Relaxed point defects in HoNbO4 (C2/c)

Each is one defect in a periodic cell, named by the atoms that it adds and removes. Nearby atoms may have rearranged, and its site needn't be the most stable one. Unless it was free, the lattice is the bulk crystal's, which may come from another functional.

W in place of one Nb atom (Ho10Nb9O40W, charge -1, atomic moments summing to 1.9 μB), loosely relaxed in r2SCAN:
60
Lattice="7.1903 5.4577 3.7745 7.1903 -5.4577 3.7745 3.261 5.4577 -7.5529" pbc="T T T"
O 4.059 5.136 -6.458
O 5.719 3.148 -5.042
O 6.156 5.811 -4.887
Ho 7.802 4.071 -4.732
Nb 4.252 4.277 -4.728
O 2.807 3.147 -4.356
O 7.535 2.336 -3.167
O 11.058 7.784 -3.204
O 11.476 5.129 -2.988
Nb 6.082 1.194 -2.833
Ho 9.605 1.413 -2.839
W 9.603 6.54 -2.837
O 7.736 5.132 -2.691
O 4.618 2.318 -2.5
O 11.675 2.334 -2.51
O 8.15 7.785 -2.475
O 9.356 3.125 -1.27
O 6.279 0.339 -1.11
Ho 7.931 -1.442 -0.99
Ho 4.379 4.061 -0.951
Nb 14.96 4.28 -0.952
O 9.755 5.764 -1.033
Ho 11.411 4.07 -0.947
Nb 7.923 4.304 -0.939
O 2.482 0.339 -0.788
O 9.566 0.341 -0.815
O 6.022 5.801 -0.799
O 13.056 5.811 -0.792
O 6.463 3.148 -0.632
O 13.494 3.149 -0.639
O 4.141 2.318 0.6
O 11.205 2.329 0.621
O 4.575 -0.342 0.775
O 11.649 -0.339 0.785
O 8.061 5.108 0.824
O 15.151 5.138 0.78
Nb 2.677 1.195 0.934
Nb 9.754 1.177 0.925
Ho 6.229 1.395 0.934
Ho 13.328 1.428 0.931
Ho 9.721 6.852 0.943
O 7.886 -0.352 1.05
O 11.376 5.116 1.1
O 8.299 2.315 1.251
O 9.489 -2.309 2.506
O 5.953 3.15 2.453
O 13.028 3.134 2.504
O 9.928 0.344 2.671
Nb 8.028 -1.154 2.813
Nb 11.571 4.267 2.825
O 6.203 0.31 2.91
Ho 8.019 4.014 2.865
O 6.594 -2.332 3.142
O 10.113 3.136 3.147
O 14.841 2.315 4.399
Nb 13.385 1.177 4.723
Ho 9.809 1.427 4.716
O 11.491 -0.338 4.862
O 11.934 2.328 5.031
O 13.573 0.342 6.464

W in place of one Nb atom (Ho24Nb23O96W, charge +1), relaxed in r2SCAN:
144
Lattice="0.401 -5.4577 11.3282 -7.0566 10.9155 0.0016 -7.0566 -10.9155 0.0016" pbc="T T T"
O -6.55 -3.193 0.646
O -9.972 2.314 0.623
O -2.925 2.334 0.639
O -6.438 7.777 0.624
O -6.085 -5.778 0.781
O -9.524 -0.369 0.796
O -2.484 -0.343 0.784
O -5.99 5.117 0.792
Ho -7.905 -9.515 0.942
W -7.906 -4.328 0.945
Ho -11.446 -4.071 0.938
Nb -11.429 1.181 0.946
Nb -4.382 1.184 0.946
Ho -7.906 1.392 0.95
Nb -7.905 6.651 0.947
Ho -4.365 -4.071 0.954
O -9.72 -5.775 1.109
O -6.288 -0.368 1.099
O -13.325 -0.344 1.106
O -9.819 5.117 1.105
O -9.261 -3.191 1.243
O -5.829 -8.584 1.25
O -2.316 -3.138 1.267
O -5.839 2.315 1.271
O -8.133 -7.76 2.508
O -11.643 -2.33 2.488
O -4.643 -2.336 2.489
O -8.149 3.132 2.512
O -7.674 -5.054 2.628
O -11.224 0.342 2.681
O -4.184 0.336 2.678
O -7.707 5.797 2.672
Ho -6.055 -6.879 2.834
Nb -9.621 -6.673 2.84
Ho -2.553 -1.402 2.83
Nb -13.117 -1.202 2.829
Ho -6.087 4.052 2.836
Nb -9.606 4.266 2.837
Ho -9.594 -1.376 2.863
Nb -6.076 -1.176 2.85
O -7.977 -10.573 2.983
O -11.484 -5.131 2.973
O -4.459 -5.123 2.982
O -7.971 0.353 3.004
O -0.471 -2.326 3.144
O -4.016 3.118 3.149
O -4.007 -7.789 3.156
O -7.535 -2.303 3.175
O -6.314 -8.59 4.392
O -9.838 -3.134 4.387
O -2.792 -3.133 4.388
O -6.313 2.332 4.408
O -9.364 -5.799 4.533
O -5.87 -11.266 4.558
O -2.349 -5.799 4.562
O -5.866 -0.331 4.582
Nb -7.773 -9.727 4.711
Nb -11.301 -4.266 4.705
Nb -4.249 -4.266 4.714
Ho -7.767 -4.028 4.743
Nb -7.771 1.202 4.738
Ho -11.304 1.4 4.732
Ho -4.243 1.396 4.731
Ho -7.774 6.861 4.72
O -6.161 -5.795 4.863
O -9.677 -0.339 4.889
O -2.611 -0.344 4.881
O -6.141 5.121 4.872
O -9.228 -8.583 5.026
O -12.753 -3.128 5.03
O -5.7 -3.124 5.046
O -9.235 2.331 5.052
O -4.491 -7.78 6.289
O -8.011 -2.322 6.293
O -0.953 -2.326 6.284
O -4.479 3.136 6.285
O -7.565 -10.567 6.448
O -11.084 -5.112 6.43
O -4.049 -5.113 6.444
O -7.571 0.345 6.464
Ho -5.945 -12.318 6.609
Ho -9.467 -6.855 6.598
Ho -2.415 -6.857 6.613
Nb -5.944 -6.64 6.596
Ho -5.934 -1.393 6.62
Nb -9.471 -1.187 6.624
Nb -2.405 -1.186 6.616
Nb -5.941 4.267 6.603
O -7.841 -5.106 6.761
O -11.381 0.345 6.788
O -4.303 0.347 6.778
O -7.842 5.8 6.767
O -7.399 -7.781 6.924
O -10.929 -2.323 6.93
O -3.863 -2.321 6.935
O -7.399 3.134 6.938
O -9.706 -8.582 8.172
O -13.235 -3.128 8.186
O -6.178 -3.126 8.177
O -9.716 2.328 8.192
O -5.742 -5.799 8.336
O -5.732 5.115 8.333
O -9.272 -0.338 8.353
O -2.189 -0.338 8.352
Nb -4.112 -9.724 8.513
Ho -7.641 -9.489 8.472
Nb -7.64 -4.256 8.492
Nb -0.579 -4.27 8.498
Ho -11.163 -4.062 8.486
Ho -4.108 -4.057 8.492
Nb -4.1 1.192 8.507
Ho -7.635 1.405 8.506
O -9.54 -5.792 8.639
O -6.044 -11.26 8.679
O -2.486 -5.806 8.661
O -6.003 -0.338 8.665
O -5.573 -8.591 8.833
O -9.098 -3.123 8.816
O -2.039 -3.134 8.824
O -5.559 2.325 8.831
O -7.875 -7.763 10.043
O -11.394 -2.341 10.068
O -4.346 -2.331 10.067
O -7.882 3.132 10.076
O -3.926 -10.587 10.246
O -7.44 -5.105 10.223
O -0.375 -5.116 10.228
O -3.891 0.334 10.238
Nb -5.789 -12.13 10.375
Ho -5.817 -6.835 10.36
Nb -2.294 -6.659 10.39
Nb -9.333 -6.635 10.372
Ho -9.325 -1.406 10.391
Ho -2.296 -1.421 10.379
Nb -5.804 -1.193 10.389
Ho -5.799 4.056 10.386
O -11.223 -5.123 10.54
O -4.188 -5.115 10.54
O -7.73 -10.515 10.589
O -7.704 0.338 10.551
O -7.275 -13.219 10.707
O -10.766 -7.795 10.73
O -3.768 -7.787 10.732
O -7.261 -2.326 10.713

W in place of one Nb atom (Ho24Nb23O96W, atomic moments summing to 1 μB), relaxed in r2SCAN:
144
Lattice="0.401 -5.4577 11.3282 -7.0566 10.9155 0.0016 -7.0566 -10.9155 0.0016" pbc="T T T"
O -6.48 -3.188 0.594
O -9.976 2.324 0.622
O -2.919 2.331 0.624
O -6.442 7.785 0.624
O -6.054 -5.791 0.787
O -9.53 -0.345 0.79
O -2.478 -0.341 0.785
O -5.996 5.113 0.789
Ho -7.905 -9.509 0.945
W -7.906 -4.364 0.946
Ho -11.409 -4.053 0.945
Ho -4.402 -4.053 0.946
Nb -11.434 1.191 0.948
Nb -4.377 1.191 0.944
Ho -7.906 1.402 0.947
Nb -7.906 6.658 0.945
O -9.756 -5.79 1.104
O -13.333 -0.341 1.106
O -6.282 -0.344 1.104
O -9.816 5.113 1.103
O -5.836 -8.584 1.265
O -9.331 -3.188 1.299
O -2.313 -3.13 1.265
O -5.836 2.324 1.269
O -8.141 -7.768 2.512
O -11.666 -2.328 2.508
O -4.627 -2.327 2.503
O -8.147 3.136 2.509
O -7.693 -5.068 2.684
O -11.229 0.342 2.674
O -4.176 0.344 2.675
O -7.706 5.803 2.674
Ho -6.074 -6.859 2.838
Nb -9.609 -6.652 2.841
Ho -9.588 -1.417 2.82
Ho -2.551 -1.4 2.83
Nb -13.126 -1.194 2.832
Nb -6.075 -1.18 2.841
Ho -6.08 4.06 2.831
Nb -9.606 4.269 2.831
O -7.979 -10.567 2.986
O -11.489 -5.124 2.986
O -4.456 -5.116 2.989
O -7.974 0.352 2.992
O -4.007 3.13 3.148
O -4.008 -7.783 3.153
O -7.527 -2.3 3.195
O -0.477 -2.322 3.152
O -6.314 -8.591 4.392
O -9.842 -3.133 4.405
O -2.79 -3.132 4.395
O -6.315 2.33 4.398
O -5.872 -11.26 4.561
O -9.387 -5.8 4.559
O -2.348 -5.799 4.562
O -5.865 -0.333 4.574
Nb -7.773 -9.723 4.716
Nb -11.3 -4.266 4.717
Nb -4.246 -4.269 4.721
Ho -7.768 -4.041 4.734
Nb -7.771 1.193 4.724
Ho -11.299 1.399 4.72
Ho -4.245 1.402 4.722
Ho -7.775 6.86 4.72
O -6.148 -5.797 4.879
O -9.67 -0.344 4.88
O -2.616 -0.342 4.878
O -6.145 5.118 4.874
O -9.231 -8.584 5.034
O -12.759 -3.13 5.04
O -9.231 2.326 5.046
O -5.696 -3.129 5.054
O -4.484 -7.782 6.285
O -8.009 -2.322 6.297
O -0.954 -2.325 6.285
O -4.483 3.137 6.282
O -7.568 -10.57 6.446
O -11.096 -5.111 6.447
O -4.042 -5.114 6.454
O -7.57 0.345 6.457
Ho -5.943 -12.316 6.606
Ho -9.468 -6.854 6.608
Ho -2.414 -6.858 6.609
Nb -5.94 -6.645 6.612
Ho -5.937 -1.396 6.616
Nb -9.47 -1.187 6.611
Nb -2.411 -1.188 6.61
Nb -5.942 4.27 6.606
O -7.84 -5.112 6.77
O -11.373 0.345 6.769
O -4.309 0.346 6.769
O -7.842 5.802 6.767
O -7.401 -7.782 6.923
O -10.929 -2.322 6.934
O -3.867 -2.322 6.937
O -7.398 3.135 6.934
O -9.712 -8.587 8.166
O -13.237 -3.128 8.182
O -6.178 -3.131 8.179
O -9.71 2.326 8.181
O -5.741 -5.803 8.344
O -9.27 -0.339 8.345
O -2.201 -0.341 8.341
O -5.737 5.116 8.338
Nb -4.111 -9.726 8.499
Ho -7.64 -9.501 8.485
Nb -7.639 -4.262 8.5
Nb -0.581 -4.267 8.497
Ho -11.165 -4.056 8.496
Ho -4.112 -4.06 8.501
Nb -4.107 1.19 8.501
Ho -7.637 1.403 8.5
O -9.545 -5.791 8.648
O -6.022 -11.26 8.658
O -2.481 -5.802 8.657
O -6.005 -0.339 8.66
O -5.569 -8.592 8.815
O -9.097 -3.128 8.825
O -2.039 -3.133 8.823
O -5.564 2.327 8.823
O -7.884 -7.76 10.024
O -11.404 -2.328 10.07
O -4.344 -2.325 10.067
O -7.877 3.135 10.066
O -3.922 -10.581 10.232
O -7.437 -5.106 10.231
O -0.374 -5.109 10.229
O -3.895 0.341 10.231
Nb -5.801 -12.109 10.378
Ho -5.823 -6.876 10.403
Nb -2.285 -6.651 10.387
Nb -9.334 -6.639 10.381
Ho -9.332 -1.398 10.388
Ho -2.279 -1.402 10.381
Nb -5.804 -1.19 10.391
Ho -5.803 4.057 10.387
O -7.713 -10.528 10.536
O -11.235 -5.114 10.544
O -4.181 -5.116 10.546
O -7.706 0.345 10.545
O -7.269 -13.226 10.707
O -10.783 -7.785 10.717
O -3.745 -7.785 10.712
O -7.264 -2.321 10.712

W in place of one Nb atom (Ho10Nb9O40W, charge +1), loosely relaxed in HSE06:
60
Lattice="7.1903 5.4577 3.7745 7.1903 -5.4577 3.7745 3.261 5.4577 -7.5529" pbc="T T T"
O 4.028 5.1 -6.452
O 5.662 3.132 -5.078
O 6.144 5.783 -4.884
Ho 7.743 4.027 -4.738
Nb 4.241 4.292 -4.712
O 2.792 3.178 -4.376
O 7.516 2.313 -3.165
O 10.954 7.713 -3.15
O 11.427 5.135 -3.006
Nb 6.071 1.176 -2.838
Ho 9.605 1.413 -2.84
W 9.604 6.583 -2.839
O 7.789 5.139 -2.672
O 4.633 2.311 -2.512
O 11.694 2.31 -2.512
O 8.256 7.715 -2.532
O 9.371 3.171 -1.276
O 9.845 5.858 -1.158
O 6.278 0.341 -1.115
Nb 14.969 4.291 -0.964
Ho 7.908 -1.372 -0.924
Ho 11.469 4.027 -0.941
Ho 4.379 4.056 -0.95
Nb 7.895 4.252 -0.944
O 2.482 0.342 -0.786
O 9.531 0.364 -0.77
O 6.037 5.787 -0.796
O 13.067 5.784 -0.792
O 6.452 3.133 -0.629
O 13.548 3.133 -0.6
O 4.125 2.311 0.613
O 11.194 2.316 0.624
O 8.151 5.119 0.749
O 4.586 -0.349 0.774
O 11.649 -0.327 0.79
O 15.185 5.101 0.774
Nb 2.687 1.175 0.938
Ho 6.199 1.424 0.917
Ho 13.253 1.388 0.931
Nb 9.738 1.199 0.951
Ho 9.75 6.883 0.959
O 7.803 -0.337 1.122
O 11.363 5.108 1.101
O 8.283 2.321 1.268
O 9.497 -2.321 2.502
O 13.036 3.142 2.485
O 5.968 3.178 2.472
O 9.915 0.333 2.672
Nb 8.053 -1.203 2.818
Ho 8.043 4.086 2.797
Nb 11.57 4.258 2.825
O 6.111 0.395 3.032
O 6.58 -2.288 3.148
O 10.105 3.142 3.165
O 14.856 2.32 4.38
Nb 13.401 1.2 4.699
Ho 9.887 1.387 4.72
O 11.492 -0.328 4.86
O 11.946 2.316 5.026
O 13.613 0.364 6.418

W in place of one Nb atom (Ho10Nb9O40W, atomic moments summing to 1 μB), loosely relaxed in HSE06:
60
Lattice="7.1903 5.4577 3.7745 7.1903 -5.4577 3.7745 3.261 5.4577 -7.5529" pbc="T T T"
O 4.038 5.118 -6.446
O 5.685 3.149 -5.061
O 6.149 5.797 -4.886
Ho 7.77 4.052 -4.732
Nb 4.246 4.285 -4.717
O 2.804 3.179 -4.351
O 7.521 2.313 -3.171
O 11.027 7.724 -3.2
O 11.454 5.124 -3.006
Nb 6.075 1.18 -2.838
Ho 9.605 1.416 -2.839
W 9.605 6.544 -2.839
O 7.758 5.126 -2.673
O 4.632 2.307 -2.5
O 11.69 2.313 -2.506
O 8.183 7.724 -2.478
O 9.362 3.164 -1.278
O 6.284 0.338 -1.119
O 9.824 5.845 -1.096
Ho 7.924 -1.422 -0.972
Ho 4.38 4.06 -0.95
Nb 14.965 4.286 -0.961
Ho 11.441 4.053 -0.947
Nb 7.905 4.277 -0.937
O 2.476 0.339 -0.781
O 9.54 0.36 -0.784
O 6.03 5.79 -0.788
O 13.062 5.797 -0.791
O 6.461 3.144 -0.632
O 13.526 3.149 -0.618
O 4.127 2.308 0.601
O 11.195 2.318 0.616
O 4.581 -0.345 0.77
O 11.65 -0.332 0.785
O 8.123 5.107 0.779
O 15.175 5.117 0.767
Nb 2.684 1.18 0.938
Nb 9.748 1.192 0.938
Ho 6.211 1.412 0.924
Ho 13.3 1.41 0.936
Ho 9.738 6.87 0.95
O 7.827 -0.35 1.094
O 11.368 5.113 1.105
O 8.294 2.312 1.256
O 5.956 3.179 2.45
O 9.49 -2.313 2.505
O 13.023 3.143 2.495
O 9.922 0.334 2.663
Nb 8.044 -1.181 2.81
Ho 8.027 4.035 2.846
Nb 11.571 4.266 2.825
O 6.129 0.387 2.971
O 6.588 -2.294 3.152
O 10.118 3.144 3.154
O 14.846 2.31 4.393
Nb 13.391 1.191 4.711
Ho 9.839 1.41 4.714
O 11.49 -0.331 4.864
O 11.945 2.318 5.034
O 13.602 0.359 6.433

W in place of one Nb atom (Ho10Nb9O40W, charge -1, atomic moments summing to 1.9 μB), loosely relaxed in HSE06:
60
Lattice="7.1903 5.4577 3.7745 7.1903 -5.4577 3.7745 3.261 5.4577 -7.5529" pbc="T T T"
O 4.059 5.136 -6.452
O 5.707 3.166 -5.045
O 6.156 5.814 -4.886
Ho 7.801 4.064 -4.734
Nb 4.247 4.282 -4.728
O 2.816 3.158 -4.354
O 7.525 2.319 -3.174
O 11.055 7.782 -3.2
O 11.473 5.133 -2.991
Nb 6.081 1.185 -2.838
Ho 9.604 1.416 -2.839
W 9.604 6.53 -2.838
O 7.74 5.134 -2.688
O 4.629 2.303 -2.494
O 11.685 2.318 -2.504
O 8.155 7.782 -2.479
O 9.346 3.139 -1.276
O 6.28 0.345 -1.115
Ho 7.93 -1.45 -0.993
Ho 4.381 4.057 -0.951
Nb 14.964 4.283 -0.951
O 9.755 5.759 -1.033
Ho 11.41 4.065 -0.945
Nb 7.928 4.314 -0.938
O 2.481 0.345 -0.784
O 9.566 0.344 -0.809
O 6.022 5.802 -0.795
O 13.056 5.813 -0.792
O 6.476 3.166 -0.629
O 13.505 3.166 -0.635
O 4.131 2.303 0.593
O 11.193 2.31 0.613
O 4.578 -0.344 0.772
O 11.644 -0.343 0.777
O 8.062 5.104 0.819
O 15.15 5.136 0.773
Nb 2.679 1.185 0.938
Nb 9.751 1.169 0.929
Ho 6.227 1.399 0.933
Ho 13.33 1.435 0.937
Ho 9.723 6.857 0.942
O 7.885 -0.354 1.054
O 11.374 5.114 1.103
O 8.306 2.298 1.256
O 9.476 -2.29 2.503
O 5.943 3.159 2.452
O 13.017 3.152 2.498
O 9.929 0.345 2.668
Nb 8.022 -1.143 2.813
Nb 11.571 4.278 2.826
O 6.2 0.303 2.909
Ho 8.02 4.008 2.868
O 6.604 -2.317 3.149
O 10.124 3.153 3.152
O 14.834 2.297 4.394
Nb 13.388 1.169 4.719
Ho 9.81 1.436 4.713
O 11.496 -0.344 4.87
O 11.947 2.31 5.037
O 13.573 0.344 6.458
